Relaxed surfaces of OZr5Au2 (I4/mmm)

Miller indices refer to the conventional cell with roughly a = 3.2 Å, c = 28.8 Å. A slab's termination, or an adsorbate's site, needn't be the most stable one. Unless it was free, the lattice is the bulk crystal's, which may come from another functional.

A (001) slab with ZrO beyond the crystal's formula (Au2O2Zr6), relaxed in r2SCAN:
10
Lattice="3.2169 0 0 0 3.2169 0 0 0 29.4754" pbc="T T F"
O 1.608 1.608 7.326
Zr 0 0 7.609
Zr 1.608 1.608 9.77
Au 0 0 11.757
Zr 1.608 1.608 13.644
Zr 0 0 15.832
Au 1.608 1.608 17.719
Zr 0 0 19.705
Zr 1.608 1.608 21.867
O 0 0 22.149

A (001) slab with Zr2 beyond the crystal's formula (Au4O2Zr12), relaxed in r2SCAN:
18
Lattice="4.5493 0 0 0 4.5493 0 0 0 29.4754" pbc="T T F"
O 2.275 0 7.363
Zr 0 0 7.635
Zr 2.275 2.275 7.635
Zr 2.275 0 9.767
Zr 0 2.275 9.768
Au 0 0 11.741
Au 2.275 2.275 11.748
Zr 2.275 0 13.64
Zr 0 2.275 13.651
Zr 0 0 15.825
Zr 2.275 2.275 15.835
Au 2.275 0 17.728
Au 0 2.275 17.735
Zr 0 0 19.707
Zr 2.275 2.275 19.708
Zr 2.275 0 21.84
Zr 0 2.275 21.84
O 2.275 2.275 22.112

A (001) slab with Au2Zr2 beyond the crystal's formula (Au4OZr7), relaxed in r2SCAN:
12
Lattice="3.2169 0 0 0 3.2169 0 0 0 35.4102" pbc="T T F"
Au 0 0 7.62
Zr 1.608 1.608 9.379
Zr 0 0 11.558
Au 1.608 1.608 13.453
Zr 0 0 15.421
O 0 0 17.705
Zr 1.608 1.608 17.705
Zr 0 0 19.989
Au 1.608 1.608 21.957
Zr 0 0 23.852
Zr 1.608 1.608 26.031
Au 0 0 27.79
